Relaxed structures from a DFT study of Pd-Si divacancy in Pd2Si (P-62m)

They can include metastable forms and reference structures, such as a clean host or a free molecule. Learned potentials proposed many of the starting structures, and made any amorphous part.

A periodic cell (Pd107Si53), relaxed in r2SCAN:
160
Lattice="0 -11.2088 0 9.7071 5.6044 0 0 0 21.0072" pbc="T T T"
Pd 0.849 -9.697 -0.002
Si 3.286 -9.279 -0.001
Pd 1.484 -5.59 -0.001
Si 7.274 -5.609 -0.001
Pd 4.225 -4.16 0
Si 3.293 -1.931 0
Si 9.637 -1.889 -0.002
Pd 0.859 -1.509 -0.001
Pd 4.739 0 -0.001
Pd 7.292 1.476 0.001
Si 9.637 1.899 0.001
Pd 8.113 -3.754 1.462
Pd 8.124 3.745 1.459
Pd 1.984 -7.798 1.706
Si 3.283 -5.601 1.693
Si 9.688 -5.604 1.687
Pd 2.008 -3.394 1.714
Si 6.445 -0.005 1.725
Pd 9.019 -0.016 1.734
Pd 5.099 -2.163 1.797
Pd 2.543 0.01 1.764
Pd 5.107 2.164 1.791
Pd 5.828 -5.611 1.852
Pd 0.8 -9.698 3.426
Si 6.455 -7.472 3.445
Pd 0.816 -1.5 3.43
Pd 7.363 -1.533 3.411
Pd 7.373 1.528 3.402
Si 3.209 -9.341 3.462
Si 0.021 -7.447 3.486
Pd 4.063 -7.087 3.502
Pd 1.547 -5.598 3.463
Pd 4.076 -4.129 3.511
Si 0.028 -3.751 3.485
Si 6.461 -3.749 3.456
Si 3.222 -1.865 3.476
Pd 4.766 0.006 3.545
Pd 8.025 -5.614 3.563
Pd 1.927 -7.813 5.236
Si 3.224 -5.608 5.246
Pd 5.779 -5.625 5.243
Pd 1.943 -3.389 5.237
Pd 5.257 -2.227 5.225
Si 0.022 0.001 5.241
Pd 2.518 0.025 5.208
Si 6.52 0.004 5.203
Pd 9.014 -0.004 5.202
Pd 5.284 2.245 5.222
Pd 8.439 -3.383 5.253
Pd 8.471 3.362 5.253
Pd 4.766 0.009 6.947
Pd 0.855 -9.725 7.007
Pd 4.078 -7.101 6.986
Pd 1.513 -5.6 6.994
Pd 7.999 -5.617 6.982
Pd 4.09 -4.117 6.982
Si 0.008 -3.725 7.014
Si 6.476 -3.741 6.974
Si 3.252 -1.858 6.969
Si 9.703 -1.868 7.013
Pd 0.878 -1.47 7.003
Pd 7.332 -1.473 6.997
Pd 7.344 1.467 7.001
Si 3.236 1.861 6.976
Si 6.473 3.727 6.982
Si 3.242 -5.603 8.743
Pd 5.782 -5.615 8.734
Pd 8.406 -3.414 8.742
Pd 5.172 -2.189 8.733
Si 6.461 -0.001 8.743
Pd 5.197 2.202 8.737
Pd 8.451 3.39 8.743
Si 9.704 5.604 8.75
Pd 1.955 -7.803 8.754
Pd 1.977 -3.393 8.75
Pd 2.563 0.023 8.754
Pd 9.02 -0.015 8.767
Pd 0.843 -9.72 10.502
Si 3.23 -9.337 10.502
Pd 4.094 -7.089 10.503
Pd 1.534 -5.596 10.502
Pd 7.991 -5.619 10.503
Pd 4.106 -4.125 10.502
Si 0.006 -3.731 10.503
Si 6.473 -3.745 10.502
Si 3.246 -1.867 10.502
Si 9.701 -1.862 10.502
Pd 0.869 -1.476 10.503
Pd 7.31 -1.491 10.502
Pd 4.766 0.007 10.503
Pd 7.326 1.483 10.503
Si 6.468 3.729 10.503
Pd 9.02 -0.016 12.237
Pd 1.953 -7.803 12.25
Si 3.241 -5.603 12.262
Pd 5.782 -5.615 12.271
Si 9.705 -5.604 12.255
Pd 1.978 -3.392 12.255
Pd 8.406 -3.414 12.262
Pd 5.171 -2.189 12.272
Pd 2.563 0.027 12.252
Si 6.461 -0.001 12.262
Pd 5.198 2.203 12.268
Pd 8.452 3.39 12.262
Pd 0.853 -9.725 13.999
Pd 4.077 -7.101 14.018
Pd 1.513 -5.599 14.012
Pd 8 -5.618 14.023
Pd 4.091 -4.118 14.025
Si 0.008 -3.725 13.991
Si 6.477 -3.742 14.031
Si 3.253 -1.858 14.037
Si 9.703 -1.868 13.993
Pd 0.879 -1.469 14.001
Pd 7.331 -1.474 14.008
Pd 7.345 1.466 14.004
Si 3.235 1.861 14.03
Si 6.473 3.726 14.023
Pd 4.766 0.009 14.058
Pd 1.926 -7.812 15.769
Si 3.225 -5.61 15.759
Pd 5.779 -5.63 15.762
Pd 1.945 -3.388 15.768
Pd 8.437 -3.384 15.754
Pd 5.257 -2.226 15.781
Si 0.021 0.001 15.764
Pd 2.518 0.029 15.797
Si 6.52 0.003 15.802
Pd 9.014 -0.009 15.804
Pd 5.284 2.246 15.782
Pd 8.473 3.362 15.751
Pd 8.025 -5.616 17.443
Si 3.208 -9.341 17.545
Si 0.021 -7.447 17.521
Pd 4.062 -7.088 17.504
Pd 1.547 -5.597 17.542
Pd 4.077 -4.13 17.493
Si 0.029 -3.751 17.517
Si 6.462 -3.749 17.549
Si 3.222 -1.865 17.527
Pd 4.766 0.007 17.46
Pd 0.799 -9.698 17.581
Si 6.454 -7.473 17.561
Pd 0.817 -1.5 17.575
Pd 7.363 -1.533 17.597
Pd 7.374 1.527 17.601
Pd 5.828 -5.61 19.153
Pd 5.096 -2.162 19.208
Pd 2.543 0.01 19.241
Pd 5.109 2.164 19.214
Pd 1.981 -7.796 19.299
Si 3.283 -5.599 19.312
Si 9.687 -5.606 19.318
Pd 2.01 -3.393 19.291
Si 6.445 -0.002 19.28
Pd 9.02 -0.011 19.272
Pd 8.112 -3.757 19.546
Pd 8.123 3.743 19.547
Pd 4.209 -7.051 21.005
Pd 7.284 -1.489 21.004

A periodic cell (Pd107Si53), relaxed in r2SCAN:
160
Lattice="0 -11.2088 0 9.7071 5.6044 0 0 0 21.0072" pbc="T T T"
Si 9.693 1.861 0.038
Pd 2.151 -3.357 1.643
Pd 1.877 -7.772 1.727
Pd 5.752 -5.856 1.72
Si 3.263 -5.565 1.681
Si 9.703 -5.585 1.703
Pd 8.683 -3.236 1.729
Pd 4.932 -2.068 1.71
Pd 8.954 -0.158 1.655
Pd 2.583 -0.059 1.706
Si 6.431 -0.066 1.67
Pd 5.189 2.205 1.7
Pd 8.368 3.457 1.72
Si 6.472 -3.721 2.541
Pd 1.508 -5.536 3.426
Pd 7.944 -5.473 3.429
Pd 0.838 -1.51 3.438
Pd 7.338 1.451 3.424
Pd 0.914 -9.775 3.489
Si -0.001 -7.46 3.507
Si 6.458 -7.477 3.487
Pd 4.016 -7.106 3.477
Pd 4.228 -4.142 3.464
Si 3.236 -1.872 3.513
Pd 7.226 -1.583 3.456
Pd 4.768 0.055 3.5
Si 3.239 1.866 3.493
Si 9.682 1.878 3.542
Pd 1.882 -7.769 5.224
Si 3.236 -5.6 5.204
Si 9.692 -5.598 5.202
Pd 2.053 -3.367 5.194
Pd 2.551 -0.073 5.245
Pd 8.994 -0.08 5.179
Si 6.466 -0.008 5.215
Pd 5.24 2.245 5.233
Pd 8.357 3.463 5.163
Pd 5.784 -5.788 5.254
Pd 8.58 -3.308 5.254
Pd 5.046 -2.125 5.276
Si 6.471 -3.735 6.727
Pd 0.892 -9.76 6.998
Si 3.229 -9.343 7.019
Si 6.457 -7.463 6.998
Pd 4.028 -7.107 6.996
Pd 1.509 -5.568 6.961
Pd 7.995 -5.56 6.96
Pd 4.13 -4.155 6.966
Si 3.24 -1.87 7.01
Si 9.701 -1.876 7.006
Pd 0.82 -1.509 6.96
Pd 7.289 -1.498 6.967
Pd 4.764 0.054 7.008
Pd 7.356 1.481 6.953
Si 9.702 1.87 7.007
Pd 1.891 -7.778 8.733
Pd 5.788 -5.666 8.742
Si 3.233 -5.595 8.729
Si 9.688 -5.609 8.729
Pd 2.014 -3.372 8.72
Pd 8.455 -3.376 8.738
Pd 5.16 -2.196 8.744
Pd 2.54 -0.069 8.739
Si 6.48 -0.001 8.729
Pd 9.008 -0.038 8.716
Pd 5.258 2.25 8.734
Pd 8.374 3.435 8.718
Pd 0.876 -9.747 10.485
Si 3.227 -9.344 10.483
Si 6.455 -7.458 10.488
Pd 4.039 -7.105 10.482
Pd 1.506 -5.578 10.477
Pd 7.998 -5.584 10.497
Pd 4.104 -4.148 10.497
Si 6.469 -3.734 10.503
Si 3.245 -1.872 10.485
Si 9.697 -1.88 10.482
Pd 0.824 -1.507 10.48
Pd 7.314 -1.48 10.49
Pd 4.764 0.042 10.478
Pd 7.353 1.484 10.483
Si 9.702 1.87 10.476
Pd 1.882 -7.762 12.248
Pd 5.784 -5.697 12.228
Si 3.208 -5.613 12.245
Pd 1.985 -3.385 12.243
Pd 8.477 -3.365 12.235
Pd 5.149 -2.181 12.204
Pd 2.542 -0.075 12.217
Si 6.48 0.02 12.235
Pd 5.254 2.253 12.237
Si 9.703 5.592 12.245
Pd 9.014 -0.022 12.265
Pd 8.389 3.418 12.273
Si 3.242 -1.869 13.942
Pd 4.762 0.038 13.946
Pd 0.904 -9.764 13.966
Si 6.452 -7.467 13.999
Pd 4.037 -7.1 13.991
Pd 7.991 -5.552 14
Pd 4.132 -4.145 13.951
Si 9.704 -1.864 13.964
Pd 0.844 -1.51 14.025
Pd 7.267 -1.502 13.977
Si 3.239 1.868 13.989
Si 9.681 1.876 13.969
Pd 1.504 -5.544 14.053
Pd 7.332 1.461 14.052
Si 6.469 -3.727 14.231
Pd 1.901 -7.781 15.727
Pd 5.765 -5.696 15.71
Pd 8.58 -3.28 15.692
Pd 5.017 -2.142 15.707
Pd 2.577 -0.055 15.743
Pd 8.371 3.46 15.743
Si 9.69 -5.576 15.754
Si 3.286 -5.538 15.782
Pd 2.16 -3.342 15.815
Pd 8.951 -0.17 15.81
Si 6.425 -0.094 15.79
Pd 5.166 2.175 15.75
Si 6.483 -7.439 17.395
Si 9.691 1.861 17.424
Pd 0.914 -9.772 17.471
Pd 4.042 -7.083 17.453
Pd 1.516 -5.564 17.477
Pd 7.959 -5.457 17.476
Si 3.243 -1.876 17.535
Si 9.668 -1.885 17.457
Pd 0.807 -1.509 17.472
Pd 7.336 1.476 17.457
Si 3.255 1.854 17.473
Pd 7.122 -1.707 17.617
Pd 4.774 -0.02 17.569
Pd 4.387 -3.993 17.717
Pd 1.909 -7.782 19.213
Pd 5.832 -5.932 19.221
Si 3.253 -5.584 19.222
Si 9.652 -5.614 19.231
Si 6.323 -3.539 19.209
Pd 2.016 -3.377 19.228
Pd 8.693 -3.287 19.227
Pd 2.528 -0.143 19.221
Pd 8.986 -0.064 19.222
Si 6.512 -0.006 19.224
Pd 5.24 2.258 19.218
Pd 8.351 3.45 19.232
Pd 4.401 -4 20.752
Si 3.231 -1.877 20.884
Pd 7.118 -1.709 20.854
Pd 4.777 0.001 20.872
Si 3.257 1.853 20.946
Pd 0.929 -9.778 20.97
Pd 4.017 -7.092 20.975
Pd 1.519 -5.56 20.968
Pd 7.952 -5.444 20.997
Si 9.685 -1.86 20.953
Pd 0.805 -1.51 20.987
Pd 7.343 1.464 20.992
Si 6.495 3.742 21

A periodic cell (Pd107Si53), relaxed in r2SCAN:
160
Lattice="0 -11.2088 0 9.7071 5.6044 0 0 0 21.0072" pbc="T T T"
Si 6.461 -7.47 0.02
Pd 4.03 -7.116 0.017
Pd 4.116 -4.139 0.048
Si 3.242 -1.859 0.015
Si 9.682 -1.886 0.005
Pd 7.287 -1.493 0.039
Pd 4.773 0.056 0.011
Si 3.223 1.856 0.005
Pd 1.503 -5.571 0.085
Si 0.006 -3.724 0.061
Pd 0.805 -1.502 0.071
Pd 7.393 1.437 0.085
Si 6.495 -3.802 0.236
Pd 5.883 -5.743 1.62
Si 9.592 -5.576 1.731
Pd 8.48 -3.407 1.655
Pd 5.051 -2.131 1.734
Pd 8.247 3.606 1.702
Pd 1.899 -7.8 1.761
Si 3.277 -5.583 1.8
Pd 2.054 -3.382 1.831
Si 6.481 -0.052 1.816
Pd 2.539 -0.041 1.75
Pd 5.267 2.244 1.755
Pd 8.997 -0.14 1.854
Si 3.217 -9.339 3.448
Si 3.223 -1.876 3.449
Pd 0.868 -9.782 3.465
Si 6.496 -7.447 3.482
Pd 4.059 -7.103 3.473
Pd 1.54 -5.599 3.548
Si 9.695 -1.887 3.478
Pd 0.785 -1.501 3.483
Pd 4.769 0.072 3.494
Pd 7.376 1.491 3.512
Pd 7.902 -5.421 3.578
Pd 4.297 -4.161 3.559
Si 0.023 -3.757 3.594
Pd 7.222 -1.661 3.578
Si 6.468 -3.735 4.928
Pd 2.545 -0.077 5.244
Pd 1.937 -7.832 5.261
Pd 5.779 -5.955 5.301
Si 3.271 -5.611 5.284
Si 9.697 -5.605 5.279
Pd 2.044 -3.38 5.257
Pd 8.742 -3.243 5.294
Pd 4.884 -2.031 5.265
Pd 8.985 -0.076 5.272
Si 6.465 -0.013 5.272
Pd 5.248 2.25 5.264
Pd 8.384 3.459 5.289
Pd 1.523 -5.576 7.013
Pd 7.954 -5.45 7.036
Pd 4.255 -4.165 7.026
Si 0.001 -3.745 7.044
Si 3.218 -1.895 7.048
Si 9.698 -1.849 7.044
Pd 7.201 -1.613 7.013
Pd 0.83 -1.513 7.036
Pd 4.772 0.081 7.038
Pd 7.36 1.458 7.033
Si 3.235 1.862 7.048
Pd 0.926 -9.799 7.05
Pd 4.01 -7.123 7.057
Si 6.501 3.721 7.059
Pd 1.877 -7.78 8.807
Pd 5.777 -5.923 8.814
Si 3.247 -5.593 8.784
Si 9.688 -5.608 8.788
Pd 2.041 -3.392 8.785
Pd 8.706 -3.252 8.805
Pd 4.931 -2.052 8.809
Pd 2.563 -0.09 8.816
Pd 8.996 -0.093 8.777
Si 6.478 -0.031 8.781
Pd 5.268 2.248 8.816
Pd 8.382 3.448 8.79
Si 6.472 -3.744 9.437
Pd 1.523 -5.569 10.547
Pd 7.939 -5.468 10.53
Pd 4.244 -4.151 10.529
Pd 7.233 -1.611 10.525
Pd 0.913 -9.782 10.577
Si 0.001 -7.471 10.591
Pd 4.014 -7.119 10.581
Si 0.003 -3.742 10.581
Si 3.233 -1.878 10.598
Pd 0.826 -1.508 10.552
Pd 4.783 0.066 10.578
Pd 7.37 1.445 10.552
Si 3.238 1.859 10.601
Si 6.479 3.72 10.598
Pd 1.879 -7.779 12.331
Si 3.245 -5.6 12.303
Si 9.693 -5.599 12.299
Pd 2.057 -3.384 12.286
Pd 5.032 -2.115 12.349
Pd 2.562 -0.065 12.324
Pd 9.001 -0.122 12.295
Si 6.476 -0.035 12.305
Pd 5.261 2.238 12.327
Pd 8.368 3.456 12.285
Pd 5.786 -5.809 12.351
Pd 8.605 -3.301 12.356
Si 6.479 -3.752 13.666
Pd 0.847 -1.506 14.047
Pd 0.906 -9.77 14.092
Si 0.003 -7.486 14.115
Pd 4.035 -7.12 14.08
Pd 1.525 -5.576 14.083
Pd 8.001 -5.559 14.058
Pd 4.153 -4.151 14.056
Si 0.007 -3.74 14.07
Si 3.248 -1.865 14.097
Pd 7.266 -1.532 14.076
Pd 4.767 0.052 14.102
Pd 7.362 1.455 14.054
Si 3.236 1.858 14.101
Si 6.47 3.722 14.093
Pd 5.792 -5.696 15.815
Si 3.276 -5.609 15.821
Pd 2.057 -3.351 15.821
Pd 8.5 -3.376 15.832
Pd 9.005 -0.073 15.805
Si 0.016 -0.006 15.827
Si 6.467 -0.015 15.835
Pd 5.251 2.24 15.838
Pd 8.425 3.409 15.784
Pd 1.951 -7.825 15.857
Pd 5.094 -2.162 15.868
Pd 2.54 -0.053 15.87
Si 0.008 -7.474 17.537
Pd 1.541 -5.576 17.531
Pd 7.999 -5.618 17.541
Si 6.491 -3.763 17.491
Si 0.026 -3.748 17.498
Si 6.481 3.734 17.543
Pd 0.821 -9.745 17.649
Pd 4.093 -7.09 17.62
Pd 4.144 -4.166 17.597
Si 3.244 -1.874 17.611
Pd 0.807 -1.511 17.605
Pd 7.327 -1.522 17.586
Pd 4.764 0.054 17.596
Pd 7.385 1.476 17.564
Si 3.205 -9.334 17.652
Pd 1.874 -7.75 19.303
Si 3.229 -5.591 19.327
Pd 1.99 -3.389 19.32
Pd 5.16 -2.193 19.301
Pd 2.531 -0.071 19.312
Pd 9.043 -0.062 19.297
Si 6.504 0.002 19.307
Pd 5.312 2.255 19.321
Si 9.596 -5.64 19.384
Pd 8.277 3.517 19.42
Pd 5.91 -5.619 19.479
Pd 8.19 -3.614 19.473
Pd 0.852 -9.754 20.994
